Relaxed structures: Fm-3m Ag(111) on P-62m Pd2Si(11-21)

8 cells of Ag(111) on 1 of Pd2Si(11-21), with [2-31] along [1-213]; the film is strained by −3.0% and −4.8% in the plane and +3.3% along its normal. The learned potential PET-MAD placed the film on the substrate, for up to three pairs of terminations. DFT then relaxed up to 6 Å on each side of the interface, with the rest of the substrate held and the rest of the film rigid, and the same atoms of each slab alone.

The interface (Ag40Pd30Si15), relaxed in r2SCAN+rVV10:
85
Lattice="7.3482 0 0 1.1853 7.252 0 0 0 35.84" pbc="T T F"
Pd 3.294 4.772 6.828
Si 1.781 6.554 6.847
Pd 0.491 1.673 7.266
Pd 5.068 2.697 7.324
Pd 6.81 7.051 7.265
Pd 2.8 0.049 7.829
Si 2.594 2.686 7.76
Pd 8.032 4.501 7.829
Si 5.468 5.139 7.763
Si 6.159 1.412 9.021
Pd 1.56 6.815 9.243
Pd 3.362 4.684 9.611
Pd 3.813 1.872 9.688
Pd 6.072 3.798 9.69
Pd 1.058 2.214 10.006
Pd 6.182 6.566 10.004
Si 0.815 4.803 10.312
Si 3.668 7.224 10.311
Pd 6.097 1.472 11.497
Si 4.502 3.35 11.468
Pd 2.167 3.806 12.022
Pd 4.428 5.727 12.022
Pd 1.725 6.617 11.969
Pd 3.424 1.269 12.476
Pd 6.728 4.075 12.458
Si 0.832 1.884 12.577
Si 6.529 6.739 12.586
Si 2.803 5.363 13.803
Pd 4.369 3.518 13.966
Pd 6.146 1.358 14.348
Pd 1.503 0.478 14.398
Pd 7.821 5.816 14.377
Pd 1.601 3.253 14.671
Pd 5.048 6.234 14.709
Si 6.522 3.788 15.005
Si 3.691 1.478 15.059
Pd 2.738 5.323 16.25
Si 8.516 7.194 16.329
Pd 5.081 0.481 16.84
Pd 7.348 2.283 16.805
Pd 4.661 3.302 16.798
Pd 2.308 0.702 17.017
Pd 7.238 5.09 16.964
Si 2.182 3.16 17.075
Si 4.912 5.779 17.154
Ag 2.853 5.446 19.125
Ag 5.904 1.845 19.171
Ag 3.323 2.676 19.301
Ag 0.736 3.639 19.29
Ag 5.501 4.523 19.312
Ag 1.129 0.918 19.446
Ag 7.603 6.404 19.359
Ag 4.976 7.244 19.38
Ag 4.362 1.523 21.724
Ag 6.486 3.317 21.711
Ag 3.876 4.24 21.68
Ag 1.277 5.141 21.689
Ag 3.399 6.945 21.734
Ag 6.939 0.616 21.765
Ag 1.755 2.434 21.764
Ag 6.008 6.034 21.762
Ag 5.358 0.33 24.132
Ag 2.751 1.237 24.132
Ag 7.492 2.143 24.132
Ag 4.884 3.05 24.132
Ag 2.277 3.956 24.132
Ag 7.018 4.863 24.132
Ag 4.41 5.769 24.132
Ag 1.803 6.676 24.132
Ag 3.787 0.018 26.552
Ag 1.18 0.924 26.552
Ag 5.921 1.83 26.552
Ag 3.313 2.737 26.552
Ag 0.706 3.643 26.552
Ag 5.447 4.55 26.552
Ag 2.839 5.457 26.552
Ag 7.58 6.363 26.552
Ag 6.955 0.613 29.004
Ag 4.348 1.519 29.004
Ag 1.741 2.426 29.004
Ag 6.481 3.332 29.004
Ag 3.874 4.239 29.004
Ag 1.267 5.145 29.004
Ag 6.007 6.052 29.004
Ag 3.4 6.958 29.004

The strained slab of Fm-3m Ag(111) alone (Ag40), relaxed in r2SCAN+rVV10:
40
Lattice="7.3482 0 0 1.1853 7.252 0 0 0 23.04" pbc="T T F"
Ag 3.771 0.038 6.649
Ag 5.904 1.85 6.65
Ag 2.822 5.477 6.646
Ag 7.562 6.382 6.647
Ag 1.162 0.944 6.652
Ag 3.295 2.758 6.654
Ag 0.688 3.663 6.65
Ag 5.429 4.57 6.652
Ag 6.941 0.632 9.102
Ag 4.334 1.539 9.1
Ag 1.724 2.444 9.104
Ag 6.466 3.353 9.102
Ag 3.857 4.256 9.102
Ag 1.252 5.165 9.098
Ag 5.992 6.071 9.101
Ag 3.385 6.976 9.099
Ag 5.373 0.311 11.522
Ag 2.766 1.218 11.522
Ag 7.507 2.124 11.522
Ag 4.899 3.031 11.522
Ag 2.292 3.937 11.522
Ag 7.033 4.844 11.522
Ag 4.425 5.75 11.522
Ag 1.818 6.657 11.522
Ag 1.195 0.905 13.943
Ag 5.936 1.811 13.943
Ag 3.328 2.718 13.943
Ag 0.721 3.624 13.943
Ag 5.462 4.531 13.943
Ag 2.854 5.437 13.943
Ag 7.595 6.344 13.943
Ag 4.987 7.25 13.943
Ag 6.97 0.593 16.394
Ag 4.363 1.5 16.394
Ag 1.755 2.406 16.394
Ag 6.496 3.313 16.394
Ag 3.889 4.22 16.394
Ag 1.281 5.126 16.394
Ag 6.022 6.032 16.394
Ag 3.415 6.939 16.394
